Relaxed surfaces of Sc8SbAs7O32 (I-42m)

Miller indices refer to the conventional cell with roughly a = 9.6 Å, c = 12.3 Å. A slab's termination, or an adsorbate's site, needn't be the most stable one. Unless it was free, the lattice is the bulk crystal's, which may come from another functional.

A (110) slab (14 As, 64 O, 2 Sb and 16 Sc atoms), relaxed in r2SCAN with the first 40 atoms held:
96
Lattice="9.1488 0 0 -0.7791 9.1156 0 0 0 27.5929" pbc="T T F"
As 0 0 12.079
O 7.465 0.031 12.079
O 3.317 0.486 12.079
Sc 5.595 1.086 12.079
Sc 2.051 2.234 12.079
O 4.28 2.702 12.079
O 0.201 3.346 12.079
As 7.675 3.408 12.079
O 2.328 4.495 12.079
Sb 4.185 4.558 12.079
O 7.544 5.096 12.079
Sc 0.605 5.667 12.079
Sc 6.319 6.882 12.079
O -0.605 7.441 12.079
As 2.742 7.937 12.079
O 4.435 7.951 12.079
O 0.755 0.822 13.34
O 6.89 2.606 13.338
O 2.01 7.087 13.338
O 5.066 5.517 13.404
O 5.362 0.802 14.192
O 2.38 2.592 14.189
O 0.343 5.411 14.192
O 6.611 7.2 14.193
O 2.889 0.021 15.41
As 4.574 0 15.448
Sc 1.085 1.181 15.431
Sc 6.667 2.279 15.448
O -0.225 2.88 15.41
As 3.161 3.443 15.427
O 4.847 3.417 15.391
As -0.39 4.558 15.448
O 2.992 5.12 15.391
Sc 1.703 6.837 15.448
O 7.956 0.563 15.505
O 7.074 4.579 15.486
Sc 5.27 5.739 15.466
O 3.96 7.438 15.486
O -0.117 7.975 15.505
As 7.346 8.001 15.469
O 5.413 0.926 7.487
O 2.309 2.515 7.486
O 0.461 5.472 7.487
O 6.523 7.104 7.458
As 4.593 0.009 8.616
O 8.01 0.592 8.581
O 8.888 2.878 8.641
As 3.129 3.408 8.633
O 7.06 4.544 8.57
As -0.382 4.577 8.616
O 3.926 7.421 8.57
O -0.092 8.031 8.581
As 7.35 8.005 8.593
O 2.11 9.101 8.641
O 4.834 3.434 8.655
O 3.01 5.109 8.655
Sc 1.128 1.228 8.789
Sc 6.593 2.206 8.795
Sc 5.35 5.827 8.756
Sc 1.636 6.757 8.795
O 5.322 0.753 9.986
O 2.407 2.622 9.99
O 0.297 5.367 9.986
O 6.653 7.246 9.962
O 0.766 0.834 10.825
O 6.874 2.597 10.829
O 5.079 5.532 10.763
O 2.002 7.07 10.829
O 5.332 0.865 16.689
O 2.408 2.623 16.688
O 0.408 5.386 16.689
O 6.563 7.148 16.709
O 0.82 0.893 17.541
O 7.002 2.568 17.522
O 4.892 5.328 17.538
O 1.962 7.195 17.522
Sc 5.658 1.179 18.72
Sc 2.097 2.284 18.737
Sc 0.693 5.737 18.72
Sc 6.191 6.743 18.745
O 7.528 5.062 18.843
O 4.403 7.932 18.843
O 3.437 0.56 18.869
O 4.322 2.874 18.937
As 7.705 3.379 18.867
O 0.265 3.472 18.869
O 2.496 4.551 18.937
As 4.204 4.579 18.92
As 2.711 7.964 18.867
O 8.421 7.273 19.037
O 6.53 9.01 19.037
Sb 0.045 0.049 19.06
O 6.938 2.449 20.02
O 1.849 7.121 20.02
O 5.022 5.47 20.063
O 1.039 1.132 20.195

A (102) slab (28 As, 128 O, 4 Sb and 32 Sc atoms), relaxed in r2SCAN with the first 80 atoms held:
192
Lattice="9.5305 0 0 0 22.7258 0 0 0 25.6347" pbc="T T F"
O 0.937 13.237 10.938
O 6.217 4.868 11.014
O 0.915 19.079 11.046
O 0.892 2.014 11.069
O 0.861 7.672 11.075
O 6.261 10.573 11.119
O 6.298 16.164 11.058
O 6.258 21.897 11.064
Sc 2.37 0.508 11.465
As 0 3.369 11.52
Sc 4.765 3.369 11.52
As 7.133 6.204 11.484
As 0 9.051 11.52
Sc 2.395 11.85 11.479
As 7.163 11.922 11.54
Sb 0 14.732 11.52
Sc 4.765 14.732 11.52
As 7.163 17.542 11.5
As 0 20.414 11.52
Sc 4.765 20.381 11.469
As 7.133 0.534 11.556
Sc 2.37 6.231 11.574
Sc 4.765 9.084 11.571
Sc 2.395 17.614 11.561
O 6.261 18.891 11.921
O 6.217 1.87 12.025
O 0.892 4.725 11.97
O 6.258 7.568 11.976
O 0.915 10.385 11.994
O 6.298 13.301 11.982
O 0.861 21.793 11.965
O 0.937 16.227 12.102
O 3.828 22.175 12.512
O 3.233 13.728 12.64
O 3.313 2.298 12.683
O 3.851 5.164 12.703
O 3.27 8.065 12.748
O 3.873 10.876 12.693
O 3.904 16.572 12.674
O 3.273 19.394 12.689
O 8.639 3.229 12.942
O 8.035 6.04 12.887
O 8.616 8.941 12.932
O 8.038 17.437 12.945
O 7.998 0.377 12.995
O 8.078 11.807 12.951
O 8.669 20.259 12.961
O 8.593 14.655 13.122
O 5.702 20.604 13.533
O 5.68 3.72 13.641
O 1.452 12.235 13.609
O 1.533 0.804 13.653
O 1.492 6.537 13.659
O 5.657 9.38 13.664
O 5.627 15.038 13.67
O 1.495 17.94 13.714
As 2.397 2.183 14.095
Sc 0 5.021 14.064
As 4.765 5.054 14.115
Sc 7.136 7.874 14.06
Sc 0 10.736 14.115
As 4.765 10.736 14.115
As 2.368 13.571 14.079
As 4.765 16.417 14.115
Sc 7.16 19.216 14.074
As 2.397 19.288 14.135
Sc 0 22.099 14.115
Sb 4.765 22.099 14.115
Sc 7.16 2.255 14.156
As 2.368 7.901 14.151
Sc 7.136 13.597 14.169
Sc 0 16.45 14.166
O 1.495 3.532 14.516
O 5.627 6.433 14.56
O 1.452 9.237 14.62
O 5.657 12.091 14.565
O 1.492 14.934 14.571
O 5.68 17.752 14.589
O 1.533 20.667 14.577
O 5.702 0.868 14.697
O 3.732 13.076 7.521
O 3.199 22.329 7.535
O 3.455 16.194 7.59
O 3.83 19.265 7.599
O 8.537 0.164 7.924
O 3.696 2.934 7.914
O 3.373 5.715 7.868
O 3.583 8.881 7.864
O 5.633 0.675 8.334
O 5.985 6.077 8.278
O 1.237 3.495 8.359
O 1.107 8.719 8.439
O 5.883 17.507 8.549
O 1.359 20.306 8.487
O 5.821 11.66 8.579
O 1.387 14.57 8.552
Sb 4.507 7.204 8.716
O 1.603 11.293 8.706
As 2.538 4.445 8.816
As 2.379 9.759 8.806
As 4.692 12.941 8.806
As 2.478 15.906 8.828
As 4.826 18.872 8.807
As 2.46 21.587 8.769
Sc 0.083 1.39 8.933
As 4.622 1.881 8.858
Sc 7.095 22.024 8.921
Sc 0.404 13.032 9.034
Sc 6.827 15.943 9.13
Sc 6.96 4.526 9.164
Sc 0.286 18.858 9.155
Sc 0.19 7.18 9.256
Sc 6.904 10.192 9.256
O 5.637 14.332 9.293
O 1.407 17.199 9.315
O 5.858 20.165 9.302
O 5.728 8.629 9.38
O 1.479 0.142 9.516
O 5.772 3.045 9.494
O 1.471 5.807 9.516
O 8.552 14.704 9.877
O 8.025 6.314 10.049
O 8.571 3.578 10.128
O 8.58 9.125 10.119
O 8.129 11.921 10.116
O 8.149 17.568 10.109
O 8.623 20.507 10.096
O 8.035 0.783 10.193
O 3.09 9.97 10.346
O 3.278 21.367 10.276
O 3.881 1.612 10.37
O 3.323 4.396 10.351
O 3.914 12.786 10.357
O 3.175 15.709 10.408
O 4.014 18.605 10.353
O 3.812 7.262 10.479
O 8.577 6.843 15.156
O 7.94 21.122 15.226
O 8.679 1.319 15.278
O 7.855 4.135 15.289
O 8.089 9.709 15.284
O 8.647 12.493 15.264
O 8.779 18.225 15.282
O 3.27 13.322 15.442
O 8.043 15.464 15.358
O 3.363 2.184 15.519
O 3.815 4.98 15.516
O 3.806 10.527 15.507
O 3.858 16.324 15.538
O 3.383 19.263 15.526
O 3.259 7.791 15.586
O 3.787 22.126 15.758
O 6.236 8.298 16.119
O 1.007 11.06 16.141
O 6.244 13.963 16.119
O 0.963 5.476 16.255
O 1.093 16.666 16.333
O 6.172 19.632 16.32
O 0.871 22.499 16.341
Sc 2.138 3.913 16.379
Sc 4.956 6.925 16.379
Sc 2.195 9.579 16.471
Sc 5.051 17.973 16.48
Sc 2.061 20.888 16.505
Sc 5.169 1.073 16.601
Sc 4.848 12.715 16.701
Sc 2.329 14.807 16.714
As 9.458 1.164 16.829
As 7.145 4.346 16.829
As 7.303 9.66 16.818
As 9.387 12.224 16.777
As 0.061 17.959 16.828
As 7.244 20.925 16.807
O 6.369 2.812 16.929
Sb 9.272 6.901 16.919
As 7.225 15.244 16.866
O 1.056 2.445 17.056
O 6.124 16.525 17.148
O 1.117 19.324 17.086
O 6.152 22.261 17.083
O 5.872 5.386 17.195
O 6.003 10.61 17.276
O 0.868 13.43 17.301
O 1.219 8.028 17.357
O 8.461 11.171 17.72
O 3.772 13.941 17.71
O 8.349 5.224 17.771
O 8.138 8.39 17.767
O 8.595 17.566 18.036
O 8.22 20.637 18.045
O 8.497 1.029 18.113
O 7.964 14.502 18.099

A (310) slab (28 As, 128 O, 4 Sb and 32 Sc atoms), relaxed in r2SCAN with the first 88 atoms held:
192
Lattice="12.3752 0 0 -6.1876 15.069 0 0 0 29.2666" pbc="T T F"
O 10.406 3.925 12.05
O 4.218 3.993 12.016
O 0.392 11.543 12.004
O 6.58 11.441 12.055
O -0.392 6.383 12.161
O -1.302 13.884 12.242
O 5.072 13.941 12.213
O 5.795 6.434 12.263
O 8.157 5.627 12.561
O 1.97 5.661 12.628
O -3.587 13.177 12.595
O 2.668 13.181 12.593
O 1.116 0.564 12.777
O 7.49 0.593 12.834
O -2.601 8.096 12.771
O 3.519 8.098 12.775
As 1.513 12.074 13.147
Sc 4.584 12.071 13.148
Sc 0 4.521 13.156
As 3.094 4.521 13.156
Sc 6.188 4.521 13.156
As 9.281 4.521 13.156
As -4.674 12.036 13.165
Sc -1.604 12.04 13.164
O 3.519 0.944 13.537
O 9.774 0.946 13.541
O 7.49 8.449 13.478
O 1.116 8.477 13.535
O 1.97 3.381 13.684
O -3.519 10.929 13.719
O 2.601 10.933 13.717
O 8.157 3.414 13.751
O 5.795 2.608 14.049
O -1.116 10.169 14.099
O 4.885 10.227 14.07
O -0.392 2.658 14.151
O 4.218 5.049 14.296
O -1.97 5.116 14.262
O 6.58 12.567 14.308
O 0.392 12.669 14.257
Sc 1.604 1.499 14.647
As 4.674 1.498 14.644
Sc 7.791 1.515 14.678
As 10.862 1.516 14.682
Sc -3.033 9.041 14.663
As 0 9.041 14.663
Sc 3.033 9.041 14.663
Sb 6.188 9.041 14.663
O 6.58 5.515 15.018
O 4.218 13.034 15.03
O 0.392 5.414 15.069
O -1.97 12.967 15.063
O 5.795 0.355 15.175
O -1.116 7.913 15.227
O 11.983 0.406 15.277
O 4.885 7.856 15.256
O 2.601 7.15 15.609
O 8.856 7.154 15.607
O -4.218 14.668 15.574
O 1.97 14.702 15.642
O 3.587 2.068 15.785
O 9.707 2.07 15.789
O 1.116 9.605 15.791
O 7.49 9.634 15.848
Sc -1.604 6.043 16.162
As 1.513 6.009 16.179
Sc 4.584 6.012 16.178
As 7.701 6.046 16.16
As -3.094 13.562 16.17
Sc 0 13.562 16.17
As 3.094 13.562 16.17
Sc 6.188 13.562 16.17
O 1.302 2.421 16.491
O 7.304 2.45 16.549
O -2.601 9.987 16.554
O 3.519 9.985 16.551
O 2.668 4.901 16.733
O 8.789 4.905 16.731
O 1.97 12.422 16.698
O -4.218 12.456 16.765
O 5.072 4.142 17.113
O -1.302 4.199 17.084
O 5.795 11.649 17.063
O -0.392 11.7 17.164
O 0.392 6.54 17.321
O 6.58 6.641 17.27
O 4.218 14.09 17.31
O -1.97 14.157 17.276
O 1.589 5.697 7.378
O 7.505 5.608 7.511
O -1.538 6.902 7.782
O 4.91 6.908 7.965
Sb 0.02 6.019 8.369
As 6.209 5.986 8.521
Sc 3.181 5.92 8.764
Sc 9.229 5.898 8.754
O 0.332 2.451 9.037
O -1.761 10.218 9.037
O 6.525 2.294 9.128
O -1.194 4.723 9.088
O 5.165 4.744 9.128
O 4.417 10.165 9.053
O 1.763 11.419 9.43
O 2.73 4.026 9.497
O 8.844 4.027 9.523
O -4.414 11.457 9.482
O 1.196 6.658 9.738
O 7.24 6.62 9.757
As -3.088 10.563 10.039
As 3.096 10.568 10.039
As 7.716 2.9 10.116
As 1.518 2.957 10.083
Sc 4.73 3.015 10.242
Sc 10.923 3.021 10.239
Sc -0.006 10.495 10.269
Sc 6.176 10.497 10.269
O -2.642 6.906 10.527
O 1.487 14.443 10.472
O -4.962 14.472 10.545
O 8.954 1.855 10.649
O 3.577 6.902 10.557
O 8.266 9.295 10.613
O 2.664 1.861 10.666
O 2.079 9.331 10.684
O 4.873 1.027 10.93
O 11.248 1.033 11.004
O -0.394 8.632 11.046
O 5.784 8.677 11.146
O 4.139 11.247 11.24
O 6.659 3.499 11.334
O 0.466 3.599 11.282
O -2.051 11.18 11.277
Sb 0.076 14.979 11.546
As -1.519 7.51 11.638
Sc 1.587 7.521 11.608
Sc 7.785 7.517 11.6
As -6.138 15.014 11.586
Sc 2.981 0.032 11.733
Sc 9.31 0.036 11.734
As 4.661 7.527 11.681
Sc 1.642 10.521 17.592
Sc 7.874 10.537 17.623
Sb 0.001 3.015 17.677
Sc 3.159 3.023 17.721
As 6.189 3.02 17.669
Sc 9.211 3.013 17.719
As 4.614 10.609 17.719
As -1.548 10.605 17.752
O -2.067 7.046 18.009
O 4.118 6.985 18.041
O -5.704 14.419 18.043
O 0.452 14.376 18.07
O 5.074 1.875 18.224
O 11.074 1.811 18.268
O -0.366 9.519 18.324
O 5.782 9.504 18.279
O 2.566 1.228 18.7
O 8.66 1.222 18.7
O 1.911 8.724 18.684
O 8.084 8.748 18.733
O 7.289 3.646 18.789
O -2.743 11.143 18.78
O 3.435 11.174 18.753
O 1.281 3.693 18.856
Sc 4.619 0.028 19.06
Sc -0.151 7.543 19.083
Sc 6.039 7.551 19.082
Sc 4.59 15.056 19.087
As -3.098 7.65 19.244
As 3.09 7.64 19.25
As -4.66 15.034 19.279
As 1.481 15.024 19.298
O 3.687 3.917 19.569
O 9.761 3.917 19.571
O 8.098 6.539 19.799
O -3.347 14.13 19.845
O 1.898 6.564 19.86
O 2.809 14.139 19.872
O -0.524 5.791 20.147
O 5.711 5.817 20.194
O 0.206 0.337 20.275
O 6.345 0.298 20.302
O -1.898 8.179 20.262
O 4.29 8.191 20.258
Sc 1.564 4.683 20.599
Sc 7.732 4.666 20.555
As -1.569 4.571 20.793
As 4.672 4.575 20.811
O -0.245 3.678 21.358
O 5.997 3.702 21.407
O 3.34 4.949 21.791
O 9.494 4.962 21.787

A (100) slab (21 As, 96 O, 3 Sb and 24 Sc atoms), relaxed in r2SCAN with the first 86 atoms held:
144
Lattice="9.5305 0 0 0 12.3752 0 0 0 31.0474" pbc="T T F"
O 1.452 0.392 11.62
O 8.078 11.983 11.62
O 3.27 2.601 11.657
O 6.258 3.519 11.66
O 7.998 5.795 11.7
O 1.533 6.58 11.7
O 3.273 8.856 11.66
O 6.261 9.774 11.657
O 0.861 4.218 12.238
O 3.828 4.885 12.215
O 5.702 7.49 12.215
O 8.669 8.157 12.238
O 5.657 1.116 12.26
O 8.616 1.97 12.291
O 0.915 10.406 12.291
O 3.873 11.259 12.26
Sc 0 0 13.152
As 4.765 0 13.152
Sc 4.765 3.033 13.152
As 0 3.094 13.152
Sc 0 6.188 13.152
Sb 4.765 6.188 13.152
As 0 9.281 13.152
Sc 4.765 9.342 13.152
O 3.873 1.116 14.044
O 0.915 1.97 14.014
O 8.616 10.406 14.014
O 5.657 11.259 14.044
O 8.669 4.218 14.067
O 5.702 4.885 14.089
O 3.828 7.49 14.089
O 0.861 8.157 14.067
O 6.261 2.601 14.648
O 3.273 3.519 14.645
O 1.533 5.795 14.604
O 7.998 6.58 14.604
O 6.258 8.856 14.645
O 3.27 9.774 14.648
O 8.078 0.392 14.685
O 1.452 11.983 14.685
As 7.163 1.513 15.55
Sc 2.395 1.604 15.523
Sc 7.16 4.584 15.547
As 2.397 4.674 15.52
As 7.133 7.701 15.52
Sc 2.37 7.791 15.547
Sc 7.136 10.771 15.523
As 2.368 10.862 15.55
O 8.038 2.668 16.425
O 1.495 3.587 16.422
O 3.313 5.795 16.385
O 6.217 6.58 16.385
O 8.035 8.789 16.422
O 1.492 9.707 16.425
O 6.298 0.392 16.465
O 3.233 11.983 16.465
O 0.937 1.302 16.98
O 3.904 1.97 17.003
O 8.639 5.072 17.026
O 0.892 7.304 17.026
O 5.627 10.406 17.003
O 8.593 11.073 16.98
O 5.68 4.218 17.056
O 3.851 8.157 17.056
Sb 0 0 17.918
Sc 4.765 0 17.918
As 4.765 3.094 17.918
Sc 0 3.155 17.918
As 0 6.188 17.918
Sc 4.765 6.188 17.918
Sc 0 9.22 17.918
As 4.765 9.281 17.918
O 5.627 1.97 18.832
O 3.851 4.218 18.779
O 0.892 5.072 18.809
O 8.639 7.304 18.809
O 5.68 8.157 18.779
O 3.904 10.406 18.832
O 8.593 1.302 18.855
O 0.937 11.073 18.855
O 3.233 0.392 19.37
O 1.492 2.668 19.41
O 8.035 3.587 19.413
O 1.495 8.789 19.413
O 8.038 9.707 19.41
O 6.298 11.983 19.37
O 0.636 1.564 7.288
O 8.894 10.812 7.288
O 8.834 4.89 7.44
O 0.697 7.485 7.44
Sb 0 0 8.124
As 0 6.188 8.261
Sc 9.517 3.164 8.544
Sc 0.013 9.211 8.544
O 8.532 1.209 9.23
O 0.965 5.133 9.244
O 8.565 7.242 9.244
O 0.999 11.166 9.23
O 1.582 2.712 9.839
O 7.949 9.663 9.839
O 3.232 0.319 9.853
O 7.958 3.53 9.871
O 6.212 5.864 9.947
O 3.319 6.511 9.947
O 1.572 8.845 9.871
O 6.299 12.056 9.853
As 2.423 1.489 10.714
As 7.108 10.886 10.714
Sc 7.227 1.472 10.824
Sc 2.297 4.711 10.815
As 7.076 4.696 10.752
As 2.455 7.679 10.752
Sc 7.234 7.665 10.815
Sc 2.303 10.903 10.824
O 6.203 5.838 19.481
O 3.327 6.537 19.481
Sc 2.323 4.495 20.247
Sc 7.207 7.88 20.247
As 2.442 1.554 20.319
Sc 7.189 1.742 20.269
As 7.078 4.671 20.345
As 2.452 7.704 20.345
Sc 2.342 10.634 20.269
As 7.089 10.821 20.319
O 3.31 2.704 21.144
O 6.22 9.671 21.144
O 1.561 0.366 21.194
O 6.232 3.502 21.168
O 7.949 5.854 21.232
O 1.581 6.521 21.232
O 3.298 8.873 21.168
O 7.969 12.009 21.194
O 8.536 2.048 21.828
O 0.971 4.131 21.798
O 8.559 8.244 21.798
O 0.995 10.328 21.828
Sc 0 0 22.501
Sc 0 6.188 22.516
As 0.002 3.091 22.791
As 9.529 9.284 22.791
O 0.676 1.766 23.598
O 8.875 4.419 23.611
O 0.656 7.956 23.611
O 8.854 10.61 23.598
